Relaxed surfaces of LiCr4N5 (C2/m)

Miller indices refer to the conventional cell with roughly a = 9.7 Å, b = 2.9 Å, c = 7.1 Å, beta = 120.0°. A slab's termination, or an adsorbate's site, needn't be the most stable one. Unless it was free, the lattice is the bulk crystal's, which may come from another functional.

A (31-2) slab (48 Cr, 12 Li and 60 N atoms), relaxed in r2SCAN:
120
Lattice="6.4771 0 0 -0.01 12.9793 0 0 0 24.6259" pbc="T T F"
Li 4.478 5.762 7.026
Li 4.473 12.252 7.026
N 3.728 1.315 7.147
N 2.388 5.122 7.086
N 3.723 7.804 7.147
N 2.383 11.612 7.086
N 1.203 2.624 7.204
N 5.193 3.743 7.219
N 0.065 6.406 7.173
N 1.198 9.114 7.204
N 5.188 10.232 7.219
N 0.06 12.895 7.173
Cr 1.977 0.427 7.34
Cr 5.809 1.88 7.251
Cr 3.195 3.187 7.297
Cr 1.972 6.917 7.34
Cr 5.804 8.369 7.251
Cr 3.19 9.677 7.297
Cr 0.616 4.548 7.402
Cr 0.611 11.037 7.402
N 1.847 0.65 9.207
Cr 3.811 1.186 9.227
N 5.73 1.89 9.192
N 3.153 3.146 9.189
Cr 5.021 3.961 9.187
N 0.494 4.503 9.191
Cr 6.378 6.431 9.213
N 1.842 7.139 9.207
Cr 3.806 7.675 9.227
N 5.725 8.38 9.192
N 3.148 9.636 9.189
Cr 5.016 10.451 9.187
N 0.489 10.993 9.191
Cr 6.373 12.921 9.213
Cr 1.247 2.583 9.284
Li 2.505 5.137 9.299
N 4.52 5.774 9.271
Cr 1.242 9.073 9.284
Li 2.5 11.627 9.299
N 4.515 12.263 9.271
N 4.997 3.834 11.211
N 4.992 10.324 11.211
N 6.296 0.008 11.27
Cr 1.806 0.554 11.279
N 3.75 1.244 11.284
Cr 5.71 1.933 11.338
N 1.194 2.483 11.311
Cr 3.106 3.253 11.308
Li 0.523 4.5 11.272
Cr 4.438 5.608 11.285
N 6.291 6.498 11.27
Cr 1.801 7.044 11.279
N 3.745 7.734 11.284
Cr 5.705 8.423 11.338
N 1.189 8.972 11.311
Cr 3.101 9.743 11.308
Li 0.518 10.99 11.272
Cr 4.433 12.098 11.285
N 2.526 5.125 11.38
N 2.521 11.614 11.38
N 2.981 3.215 13.246
N 2.976 9.704 13.246
N 1.762 0.606 13.342
Cr 3.706 1.295 13.347
Cr 1.069 2.731 13.341
Cr 2.401 5.086 13.318
N 4.313 5.857 13.315
Cr 6.274 6.406 13.288
N 1.757 7.095 13.342
Cr 3.701 7.785 13.347
Cr 1.064 9.221 13.341
Cr 2.396 11.576 13.318
N 4.308 12.346 13.315
Cr 6.269 12.896 13.288
N 5.693 1.841 13.356
Li 4.984 3.839 13.354
N 0.51 4.505 13.415
N 5.688 8.331 13.356
Li 4.979 10.329 13.354
N 0.505 10.995 13.415
Li 3.002 3.203 15.327
Cr 4.26 5.757 15.342
Li 2.997 9.692 15.327
Cr 4.255 12.246 15.342
Cr 1.701 0.664 15.399
N 3.665 1.2 15.419
Cr 5.606 1.908 15.413
N 0.987 2.566 15.355
N 5.013 3.836 15.435
Cr 0.486 4.378 15.439
N 2.354 5.193 15.437
N 6.254 6.449 15.433
Cr 1.696 7.154 15.399
N 3.66 7.69 15.419
Cr 5.601 8.398 15.413
N 0.982 9.056 15.355
N 5.008 10.326 15.435
Cr 0.481 10.868 15.439
N 2.349 11.683 15.437
N 6.249 12.939 15.433
Cr 4.891 3.792 17.224
Cr 4.886 10.282 17.224
Cr 3.535 1.423 17.286
Cr 2.312 5.152 17.329
Cr 3.53 7.913 17.286
Cr 2.307 11.642 17.329
N 0.314 4.597 17.407
N 4.304 5.716 17.421
Cr 6.175 6.46 17.375
N 0.309 11.086 17.407
N 4.299 12.205 17.421
Cr 6.17 12.949 17.375
N 1.784 0.535 17.479
N 5.442 1.934 17.453
N 3.119 3.218 17.539
N 1.779 7.025 17.479
N 5.437 8.423 17.453
N 3.114 9.707 17.539
Li 1.029 2.577 17.599
Li 1.024 9.067 17.599

A (31-1) slab (40 Cr, 10 Li and 50 N atoms), relaxed in r2SCAN:
100
Lattice="6.4771 0 0 2.4916 12.3522 0 0 0 25.0378" pbc="T T F"
N 1.868 5.127 7.016
N 6.616 11.332 7.135
Li 8.606 12.026 7.117
N 3.244 10.384 7.686
N 5.198 4.184 7.764
Cr 7.07 4.57 7.849
Cr 5.177 10.775 7.8
Cr 3.257 3.704 8.023
Cr 7.759 9.837 8.084
N 1.226 3 8.332
N 5.758 9.161 8.313
Cr 3.769 8.598 8.512
N 3.778 1.935 8.62
Cr 5.732 2.422 8.554
N 1.827 8.082 8.634
N 6.536 0.613 8.987
Li 2.462 6.221 9.033
Cr 6.491 7.447 9.045
Cr 1.983 1.273 9.063
N 4.532 6.831 9.06
Li 4.429 0.047 9.195
N 6.955 5.552 9.39
N 4.996 11.735 9.391
Cr 4.994 5.145 9.58
Cr 3.085 11.197 9.632
N 3.16 4.333 9.856
N 7.654 10.472 9.881
Cr 5.762 9.989 10.233
Cr 1.272 3.829 10.258
N 3.741 9.295 10.325
N 5.742 3.114 10.357
Cr 3.824 2.517 10.616
Cr 1.831 8.659 10.617
N 1.84 1.978 10.793
N 6.312 8.141 10.801
Cr 6.367 1.21 10.99
Cr 4.404 7.357 11.051
N 4.511 0.731 11.316
N 2.513 6.896 11.336
Li 2.52 0.062 11.453
N 4.983 5.615 11.53
Li 6.994 6.25 11.498
N 3 11.802 11.527
Cr 3.1 5.127 11.847
Cr 7.612 11.296 11.846
N 1.186 4.404 12.144
N 5.678 10.574 12.142
Cr 5.708 3.883 12.307
Cr 3.715 10.067 12.296
N 3.751 3.223 12.519
N 8.235 9.399 12.519
Cr 1.793 2.562 12.731
Cr 6.278 8.731 12.743
N 6.315 2.042 12.894
N 4.314 8.224 12.896
Cr 4.401 1.319 13.191
Cr 2.38 7.501 13.193
Li 0.506 0.196 13.54
N 2.517 0.831 13.508
N 6.992 6.996 13.511
Li 4.981 6.384 13.586
N 2.99 5.715 13.722
N 7.479 11.902 13.702
Cr 1.135 5.236 14.048
Cr 5.588 11.442 13.988
N 5.661 4.467 14.245
N 3.679 10.657 14.237
Cr 3.677 3.929 14.422
Cr 8.161 10.139 14.421
N 1.759 3.332 14.681
N 6.251 9.503 14.713
Cr 6.229 2.616 14.78
Cr 4.23 8.809 14.806
N 4.341 2.113 15.182
N 2.337 8.326 15.157
Cr 6.906 7.602 15.407
Cr 2.506 1.302 15.457
N 0.546 0.893 15.648
N 4.996 7.063 15.648
Li 3.071 6.399 15.844
Li 5.038 0.225 16.006
Cr 5.518 5.173 15.974
Cr 3.502 11.35 15.994
N 5.459 11.967 15.978
N 7.442 5.833 16.051
N 3.724 4.511 16.418
N 8.164 10.716 16.405
Cr 1.77 4.024 16.484
Cr 6.222 10.2 16.526
N 6.276 3.446 16.705
N 4.234 9.637 16.726
Cr 4.245 2.742 17.015
Cr 2.233 8.961 16.954
Cr 0.432 1.877 17.189
Cr 4.815 8.023 17.238
N 2.304 2.262 17.274
N 6.747 8.414 17.353
Li 1.385 6.772 17.922
N 3.376 7.465 17.903
N 5.636 1.32 18.024

A (31-2) slab with H added as an adsorbate (40 Cr, 1 H, 10 Li and 50 N atoms, net moment 1.7 μB), relaxed in RPBE with the first 60 atoms held:
101
Lattice="6.5175 0 0 0.0332 13.087 0 0 0 22.6313" pbc="T T F"
N 2.411 5.146 5.835
Li 4.516 5.817 5.754
N 2.428 11.689 5.835
Li 4.532 12.36 5.754
N 3.699 1.309 5.886
N 1.157 2.678 5.924
N 5.18 3.77 5.914
N 0.056 6.496 5.919
N 3.715 7.852 5.886
N 1.174 9.221 5.924
N 5.197 10.313 5.914
N 0.072 13.04 5.919
Cr 1.974 0.332 6.094
Cr 5.854 1.907 6.055
Cr 3.216 3.207 6.078
Cr 0.55 4.558 6.142
Cr 1.991 6.875 6.094
Cr 5.871 8.451 6.055
Cr 3.233 9.75 6.078
Cr 0.567 11.102 6.142
Cr 3.772 1.177 7.938
Cr 3.789 7.72 7.938
N 1.818 0.642 7.975
N 5.701 1.913 7.969
N 3.115 3.156 7.955
Cr 5.019 3.94 7.966
N 0.44 4.529 7.963
N 4.509 5.827 8.032
Cr 6.369 6.489 7.966
N 1.835 7.186 7.975
N 5.718 8.457 7.969
N 3.131 9.699 7.955
Cr 5.035 10.484 7.966
N 0.456 11.072 7.963
N 4.526 12.37 8.032
Cr 6.386 13.033 7.966
Cr 1.238 2.612 8.06
Li 2.485 5.148 8.067
Cr 1.254 9.155 8.06
Li 2.501 11.692 8.067
Cr 1.732 0.556 9.983
N 4.94 3.894 9.98
Cr 4.364 5.811 9.988
Cr 1.748 7.1 9.983
N 4.956 10.438 9.98
Cr 4.38 12.355 9.988
N 6.305 0.047 10.057
N 3.72 1.274 10.066
Cr 5.709 1.991 10.148
N 1.135 2.501 10.074
Cr 3.093 3.28 10.143
Li 0.47 4.546 10.066
N 6.322 6.59 10.057
N 3.737 7.817 10.066
Cr 5.725 8.535 10.148
N 1.152 9.044 10.074
Cr 3.11 9.823 10.143
Li 0.486 11.089 10.066
N 2.517 5.197 10.151
N 2.534 11.741 10.151
Cr 6.19 6.499 12.043
Cr 6.215 13.002 12.028
N 1.738 0.638 12.123
Cr 1.08 2.623 12.1
N 2.955 3.279 12.109
Li 4.989 3.967 12.079
Cr 2.394 5.211 12.145
N 5.655 8.448 12.142
Cr 1.098 9.175 12.094
N 2.968 9.835 12.086
Li 4.979 10.468 12.064
Cr 3.669 1.392 12.232
N 5.643 1.919 12.167
N 0.501 4.584 12.216
N 4.33 5.952 12.19
N 1.769 7.19 12.165
Cr 3.679 7.926 12.159
N 0.51 11.093 12.186
Cr 2.44 11.749 12.169
N 4.35 12.487 12.176
Cr 1.309 0.416 13.926
Cr 5.513 8.614 14.04
Cr 0.341 10.918 14.029
Cr 5.663 2.292 14.063
Cr 0.366 4.893 14.05
Cr 4.172 5.909 14.08
Cr 1.681 7.294 14.087
Cr 4.384 12.335 14.064
N 6.233 6.613 14.211
N 3.674 7.8 14.229
N 0.979 9.175 14.227
N 6.236 12.864 14.247
N 3.978 1.282 14.33
N 1.032 2.227 14.299
Li 2.931 3.363 14.252
N 2.253 5.352 14.293
Li 3.024 9.84 14.329
N 5.065 10.438 14.307
N 2.356 11.992 14.28
N 5.203 4.027 14.392
H 3.362 1.44 15.137

A (31-2) slab with Cl added as an adsorbate (1 Cl, 40 Cr, 10 Li and 50 N atoms, net moment 0.4 μB), relaxed in RPBE with the first 60 atoms held:
101
Lattice="6.5175 0 0 0.0332 13.087 0 0 0 22.6313" pbc="T T F"
N 2.411 5.146 5.835
Li 4.516 5.817 5.754
N 2.428 11.689 5.835
Li 4.532 12.36 5.754
N 3.699 1.309 5.886
N 1.157 2.678 5.924
N 5.18 3.77 5.914
N 0.056 6.496 5.919
N 3.715 7.852 5.886
N 1.174 9.221 5.924
N 5.197 10.313 5.914
N 0.072 13.04 5.919
Cr 1.974 0.332 6.094
Cr 5.854 1.907 6.055
Cr 3.216 3.207 6.078
Cr 0.55 4.558 6.142
Cr 1.991 6.875 6.094
Cr 5.871 8.451 6.055
Cr 3.233 9.75 6.078
Cr 0.567 11.102 6.142
Cr 3.772 1.177 7.938
Cr 3.789 7.72 7.938
N 1.818 0.642 7.975
N 5.701 1.913 7.969
N 3.115 3.156 7.955
Cr 5.019 3.94 7.966
N 0.44 4.529 7.963
N 4.509 5.827 8.032
Cr 6.369 6.489 7.966
N 1.835 7.186 7.975
N 5.718 8.457 7.969
N 3.131 9.699 7.955
Cr 5.035 10.484 7.966
N 0.456 11.072 7.963
N 4.526 12.37 8.032
Cr 6.386 13.033 7.966
Cr 1.238 2.612 8.06
Li 2.485 5.148 8.067
Cr 1.254 9.155 8.06
Li 2.501 11.692 8.067
Cr 1.732 0.556 9.983
N 4.94 3.894 9.98
Cr 4.364 5.811 9.988
Cr 1.748 7.1 9.983
N 4.956 10.438 9.98
Cr 4.38 12.355 9.988
N 6.305 0.047 10.057
N 3.72 1.274 10.066
Cr 5.709 1.991 10.148
N 1.135 2.501 10.074
Cr 3.093 3.28 10.143
Li 0.47 4.546 10.066
N 6.322 6.59 10.057
N 3.737 7.817 10.066
Cr 5.725 8.535 10.148
N 1.152 9.044 10.074
Cr 3.11 9.823 10.143
Li 0.486 11.089 10.066
N 2.517 5.197 10.151
N 2.534 11.741 10.151
N 2.946 3.267 12.088
Li 4.965 3.949 12.066
Cr 6.256 6.474 12.094
N 2.964 9.798 12.103
Li 4.999 10.49 12.054
Cr 6.224 13.035 12.066
N 1.736 0.63 12.155
Cr 3.668 1.368 12.194
N 5.618 1.905 12.153
Cr 1.105 2.595 12.158
N 0.5 4.548 12.156
Cr 2.425 5.183 12.189
N 4.338 5.939 12.183
N 1.727 7.183 12.162
Cr 3.668 7.901 12.209
N 5.628 8.45 12.156
Cr 1.121 9.115 12.197
N 0.521 11.116 12.164
Cr 2.467 11.658 12.155
N 4.353 12.475 12.168
Cr 5.457 2.218 14.036
Cr 0.428 4.499 13.974
Cr 5.459 8.822 14.018
Cr 0.43 11.125 13.974
Cr 4.229 12.422 14.044
Cr 1.585 0.644 14.065
Cr 4.249 5.888 14.066
N 3.725 1.238 14.237
N 0.888 2.574 14.202
N 2.274 5.285 14.194
N 6.282 6.335 14.188
N 3.86 7.788 14.23
N 0.858 9.154 14.182
N 2.293 11.85 14.209
N 6.308 12.965 14.203
N 5.042 3.926 14.282
N 5.036 10.512 14.265
Li 2.945 3.27 14.419
Cr 1.538 7.149 14.357
Li 2.903 9.757 14.586
Cl 1.677 7.296 16.633

A (31-2) slab (40 Cr, 10 Li and 50 N atoms), relaxed in RPBE with the first 60 atoms held:
100
Lattice="6.5175 0 0 0.0332 13.087 0 0 0 22.6313" pbc="T T F"
N 2.411 5.146 5.835
Li 4.516 5.817 5.754
N 2.428 11.689 5.835
Li 4.532 12.36 5.754
N 3.699 1.309 5.886
N 1.157 2.678 5.924
N 5.18 3.77 5.914
N 0.056 6.496 5.919
N 3.715 7.852 5.886
N 1.174 9.221 5.924
N 5.197 10.313 5.914
N 0.072 13.04 5.919
Cr 1.974 0.332 6.094
Cr 5.854 1.907 6.055
Cr 3.216 3.207 6.078
Cr 0.55 4.558 6.142
Cr 1.991 6.875 6.094
Cr 5.871 8.451 6.055
Cr 3.233 9.75 6.078
Cr 0.567 11.102 6.142
Cr 3.772 1.177 7.938
Cr 3.789 7.72 7.938
N 1.818 0.642 7.975
N 5.701 1.913 7.969
N 3.115 3.156 7.955
Cr 5.019 3.94 7.966
N 0.44 4.529 7.963
N 4.509 5.827 8.032
Cr 6.369 6.489 7.966
N 1.835 7.186 7.975
N 5.718 8.457 7.969
N 3.131 9.699 7.955
Cr 5.035 10.484 7.966
N 0.456 11.072 7.963
N 4.526 12.37 8.032
Cr 6.386 13.033 7.966
Cr 1.238 2.612 8.06
Li 2.485 5.148 8.067
Cr 1.254 9.155 8.06
Li 2.501 11.692 8.067
Cr 1.732 0.556 9.983
N 4.94 3.894 9.98
Cr 4.364 5.811 9.988
Cr 1.748 7.1 9.983
N 4.956 10.438 9.98
Cr 4.38 12.355 9.988
N 6.305 0.047 10.057
N 3.72 1.274 10.066
Cr 5.709 1.991 10.148
N 1.135 2.501 10.074
Cr 3.093 3.28 10.143
Li 0.47 4.546 10.066
N 6.322 6.59 10.057
N 3.737 7.817 10.066
Cr 5.725 8.535 10.148
N 1.152 9.044 10.074
Cr 3.11 9.823 10.143
Li 0.486 11.089 10.066
N 2.517 5.197 10.151
N 2.534 11.741 10.151
N 2.946 3.266 12.099
Li 4.97 3.943 12.065
Cr 6.217 6.48 12.071
N 2.961 9.81 12.099
Li 4.988 10.489 12.064
Cr 6.232 13.024 12.071
N 1.736 0.635 12.162
Cr 3.666 1.372 12.192
N 5.62 1.906 12.157
Cr 1.088 2.601 12.165
N 0.498 4.562 12.168
Cr 2.437 5.153 12.169
N 4.34 5.937 12.177
N 1.752 7.179 12.163
Cr 3.681 7.915 12.193
N 5.635 8.45 12.157
Cr 1.101 9.146 12.167
N 0.515 11.108 12.17
Cr 2.452 11.698 12.166
N 4.357 12.48 12.176
Cr 5.464 2.213 14.037
Cr 0.385 4.531 13.988
Cr 5.474 8.767 14.036
Cr 0.405 11.083 13.992
Cr 1.587 0.644 14.075
Cr 4.245 5.884 14.055
Cr 1.599 7.18 14.076
Cr 4.249 12.429 14.052
N 3.735 1.24 14.245
N 0.883 2.594 14.211
N 2.276 5.321 14.217
N 6.299 6.408 14.209
N 3.762 7.785 14.247
N 0.89 9.135 14.214
N 2.29 11.864 14.22
N 6.312 12.96 14.208
N 5.045 3.945 14.297
N 5.055 10.493 14.294
Li 2.941 3.278 14.375
Li 2.952 9.819 14.375
